Relaxed structures: R-3m RbHoO2(0001) on P42/mnm SnO2(101)

8 cells of RbHoO2(0001) on 3 of SnO2(101), with [1-100] along [10-1]; the film is strained by +3.4% and −4.0% in the plane and +0.2% along its normal. The learned potential PET-MAD placed the film on the substrate, for up to three pairs of terminations. DFT then relaxed up to 6 Å on each side of the interface, with the rest of the substrate held and the rest of the film rigid, and the same atoms of each slab alone.

The interface (24 Ho, 132 O, 24 Rb and 42 Sn atoms), relaxed in r2SCAN+rVV10:
222
Lattice="0 5.7317 0 -14.2559 0 0 0 0 53.76" pbc="T T F"
O -13.379 0.989 7.176
O -8.627 0.989 7.176
O -3.876 0.989 7.176
O -12.761 3.851 7.175
O -8.009 3.851 7.175
O -3.257 3.851 7.175
Sn -12.061 2.227 8.048
Sn -7.309 2.227 8.048
Sn -2.557 2.227 8.048
Sn -14.074 5.092 8.049
Sn -9.322 5.092 8.049
Sn -4.57 5.092 8.049
O -10.97 0.513 8.747
O -6.218 0.513 8.747
O -1.466 0.513 8.747
O -10.415 3.379 8.749
O -5.663 3.379 8.749
O -0.911 3.379 8.749
O -12.801 2.027 9.93
O -8.049 2.027 9.93
O -3.297 2.027 9.93
O -13.335 4.892 9.931
O -8.584 4.892 9.931
O -3.832 4.892 9.931
Sn -11.848 0.357 10.656
Sn -7.097 0.357 10.656
Sn -2.345 0.357 10.656
Sn -9.536 3.222 10.656
Sn -4.784 3.222 10.656
Sn -0.032 3.222 10.656
O -10.431 1.568 11.477
O -5.679 1.568 11.477
O -0.927 1.568 11.477
O -10.956 4.433 11.475
O -6.204 4.433 11.475
O -1.452 4.433 11.475
O -12.803 0.232 12.504
O -8.052 0.232 12.504
O -3.299 0.232 12.504
O -13.332 3.098 12.504
O -8.58 3.098 12.504
O -3.828 3.098 12.504
Sn -9.504 1.436 13.316
Sn -4.752 1.436 13.316
Sn 0 1.436 13.316
Sn -11.88 4.302 13.316
Sn -7.128 4.302 13.316
Sn -2.376 4.302 13.316
O -10.956 2.64 14.128
O -6.204 2.64 14.128
O -1.452 2.64 14.128
O -10.427 5.506 14.128
O -5.676 5.506 14.128
O -0.923 5.506 14.128
O -13.332 1.306 15.161
O -8.58 1.306 15.161
O -3.828 1.306 15.161
O -12.803 4.172 15.161
O -8.052 4.172 15.161
O -3.299 4.172 15.161
Sn -11.88 2.51 15.973
Sn -7.128 2.51 15.973
Sn -2.376 2.51 15.973
Sn -9.504 5.376 15.973
Sn -4.752 5.376 15.973
Sn 0 5.376 15.973
O -10.956 0.848 16.785
O -6.204 0.848 16.785
O -1.452 0.848 16.785
O -10.427 3.714 16.785
O -5.676 3.714 16.785
O -0.923 3.714 16.785
O -12.803 2.38 17.818
O -8.052 2.38 17.818
O -3.299 2.38 17.818
O -13.332 5.246 17.818
O -8.58 5.246 17.818
O -3.828 5.246 17.818
Sn -11.88 0.718 18.63
Sn -7.128 0.718 18.63
Sn -2.376 0.718 18.63
Sn -9.504 3.584 18.63
Sn -4.752 3.584 18.63
Sn 0 3.584 18.63
O -10.427 1.922 19.442
O -5.676 1.922 19.442
O -0.923 1.922 19.442
O -10.956 4.788 19.442
O -6.204 4.788 19.442
O -1.452 4.788 19.442
O -12.802 0.586 20.48
O -8.053 0.586 20.48
O -3.298 0.587 20.479
O -13.329 3.453 20.477
O -8.581 3.453 20.478
O -3.828 3.455 20.477
Sn -14.221 1.795 21.285
Sn -9.471 1.794 21.287
Sn -4.718 1.796 21.283
Sn -11.909 4.651 21.286
Sn -7.162 4.651 21.286
Sn -2.404 4.653 21.284
O -10.453 0.14 22.043
O -5.702 0.139 22.034
O -0.941 0.137 22.037
O -10.922 3.008 22.073
O -6.181 3.002 22.06
O -1.424 3.004 22.061
O -13.331 1.637 23.206
O -8.589 1.633 23.212
O -3.836 1.637 23.203
O -12.787 4.499 23.21
O -8.049 4.493 23.209
O -3.287 4.499 23.204
Sn -11.698 2.782 23.931
Sn -6.948 2.775 23.92
Sn -2.199 2.782 23.918
Sn -9.681 5.647 23.885
Sn -4.922 5.645 23.871
Sn -0.164 5.648 23.878
O -6.199 1.168 24.84
O -1.449 1.174 24.828
O -5.681 4.069 24.837
O -0.928 4.074 24.842
O -10.954 1.175 24.857
O -10.45 4.087 24.876
Rb -12.329 5.484 27.365
Rb -8.847 5.451 27.445
Rb -5.334 5.487 27.449
Rb -1.714 5.452 27.405
O -14.185 4.475 29.387
O -10.621 4.479 29.386
O -7.072 4.478 29.401
O -3.507 4.474 29.404
O -12.404 1.494 29.485
O -8.843 1.492 29.503
O -5.288 1.498 29.522
O -1.722 1.499 29.509
Ho -12.41 3.492 30.441
Ho -8.849 3.488 30.462
Ho -5.283 3.492 30.461
Ho -1.716 3.494 30.451
Ho -14.188 0.636 30.559
Ho -10.631 0.636 30.574
Ho -7.068 0.636 30.589
Ho -3.499 0.636 30.577
O -14.186 2.591 31.66
O -10.631 2.592 31.665
O -7.071 2.593 31.677
O -3.499 2.593 31.674
O -12.41 5.39 31.712
O -8.852 5.389 31.725
O -5.284 5.39 31.729
O -1.713 5.391 31.718
Rb -12.411 1.655 33.767
Rb -8.847 1.655 33.767
Rb -5.283 1.655 33.767
Rb -1.719 1.655 33.767
Rb -14.193 4.52 33.767
Rb -10.629 4.52 33.767
Rb -7.065 4.52 33.767
Rb -3.501 4.52 33.767
O -14.192 0.678 35.87
O -10.628 0.678 35.87
O -7.064 0.678 35.87
O -3.5 0.678 35.87
O -12.41 3.544 35.87
O -8.846 3.544 35.87
O -5.282 3.544 35.87
O -1.718 3.544 35.87
Ho -14.192 2.609 37.011
Ho -10.628 2.609 37.011
Ho -7.064 2.609 37.011
Ho -3.5 2.609 37.011
Ho -12.41 5.475 37.011
Ho -8.846 5.475 37.011
Ho -5.282 5.475 37.011
Ho -1.718 5.475 37.011
O -12.41 1.674 38.153
O -8.846 1.674 38.153
O -5.282 1.674 38.153
O -1.718 1.674 38.153
O -14.192 4.54 38.153
O -10.628 4.54 38.153
O -7.064 4.54 38.153
O -3.5 4.54 38.153
Rb -14.193 0.699 40.256
Rb -10.629 0.699 40.256
Rb -7.065 0.699 40.256
Rb -3.501 0.699 40.256
Rb -12.411 3.565 40.256
Rb -8.847 3.565 40.256
Rb -5.283 3.565 40.256
Rb -1.719 3.565 40.256
O -12.418 5.577 42.304
O -8.854 5.577 42.304
O -5.29 5.577 42.304
O -1.726 5.577 42.304
O -14.198 2.641 42.358
O -10.634 2.641 42.358
O -7.07 2.641 42.358
O -3.506 2.641 42.358
Ho -14.198 4.6 43.45
Ho -10.634 4.6 43.45
Ho -7.07 4.6 43.45
Ho -3.506 4.6 43.45
Ho -12.416 1.75 43.576
Ho -8.852 1.75 43.576
Ho -5.288 1.75 43.576
Ho -1.724 1.75 43.576
O -12.416 3.733 44.581
O -8.852 3.733 44.581
O -5.288 3.733 44.581
O -1.724 3.733 44.581
O -14.197 0.754 44.693
O -10.633 0.754 44.693
O -7.069 0.754 44.693
O -3.505 0.754 44.693
Rb -12.411 5.498 46.542
Rb -8.847 5.498 46.542
Rb -5.283 5.498 46.542
Rb -1.719 5.498 46.542

The strained slab of R-3m RbHoO2(0001) alone (24 Ho, 48 O and 24 Rb atoms), relaxed in r2SCAN+rVV10:
96
Lattice="0 5.7317 0 -14.2559 0 0 0 0 33.6" pbc="T T F"
Rb -12.414 5.485 7.363
Rb -8.85 5.484 7.363
Rb -5.285 5.485 7.363
Rb -1.722 5.484 7.363
O -14.196 4.5 9.128
O -10.633 4.5 9.127
O -7.068 4.5 9.127
O -3.505 4.5 9.128
O -12.414 1.508 9.255
O -8.851 1.508 9.255
O -5.286 1.508 9.255
O -1.723 1.508 9.255
Ho -12.415 3.491 10.257
Ho -8.851 3.49 10.257
Ho -5.287 3.491 10.257
Ho -1.723 3.49 10.257
Ho -14.196 0.645 10.382
Ho -10.632 0.645 10.382
Ho -7.069 0.645 10.382
Ho -3.505 0.645 10.382
O -14.196 2.612 11.431
O -10.632 2.612 11.431
O -7.069 2.612 11.431
O -3.505 2.612 11.432
O -12.414 5.401 11.492
O -8.85 5.401 11.492
O -5.287 5.401 11.492
O -1.722 5.401 11.492
Rb -12.414 1.671 13.558
Rb -8.85 1.671 13.558
Rb -5.286 1.671 13.558
Rb -1.722 1.671 13.558
Rb -14.196 4.537 13.558
Rb -10.632 4.537 13.558
Rb -7.068 4.537 13.558
Rb -3.504 4.537 13.558
O -14.196 0.695 15.661
O -10.632 0.695 15.661
O -7.068 0.695 15.661
O -3.504 0.695 15.661
O -12.414 3.56 15.661
O -8.85 3.56 15.661
O -5.286 3.56 15.661
O -1.722 3.56 15.661
Ho -14.195 2.626 16.802
Ho -10.632 2.626 16.802
Ho -7.068 2.626 16.802
Ho -3.504 2.626 16.802
Ho -12.413 5.492 16.802
Ho -8.85 5.492 16.802
Ho -5.286 5.492 16.802
Ho -1.722 5.492 16.802
O -12.413 1.691 17.944
O -8.85 1.691 17.944
O -5.285 1.691 17.944
O -1.721 1.691 17.944
O -14.195 4.557 17.944
O -10.631 4.557 17.944
O -7.067 4.557 17.944
O -3.503 4.557 17.944
Rb -14.196 0.716 20.047
Rb -10.632 0.716 20.047
Rb -7.068 0.716 20.047
Rb -3.504 0.716 20.047
Rb -12.414 3.582 20.047
Rb -8.85 3.582 20.047
Rb -5.286 3.582 20.047
Rb -1.722 3.582 20.047
O -14.201 2.658 22.148
O -10.638 2.658 22.148
O -7.074 2.658 22.148
O -3.51 2.658 22.148
O -12.421 5.593 22.095
O -8.857 5.593 22.095
O -5.293 5.593 22.095
O -1.729 5.593 22.095
Ho -14.201 4.617 23.241
Ho -10.637 4.617 23.241
Ho -7.073 4.617 23.241
Ho -3.509 4.617 23.241
Ho -12.419 1.767 23.366
Ho -8.855 1.767 23.366
Ho -5.292 1.767 23.366
Ho -1.728 1.767 23.366
O -12.419 3.75 24.372
O -8.855 3.75 24.372
O -5.291 3.75 24.372
O -1.728 3.75 24.372
O -14.2 0.771 24.484
O -10.636 0.771 24.484
O -7.072 0.771 24.484
O -3.508 0.771 24.484
Rb -12.414 5.514 26.333
Rb -8.85 5.514 26.333
Rb -5.286 5.514 26.333
Rb -1.722 5.514 26.333
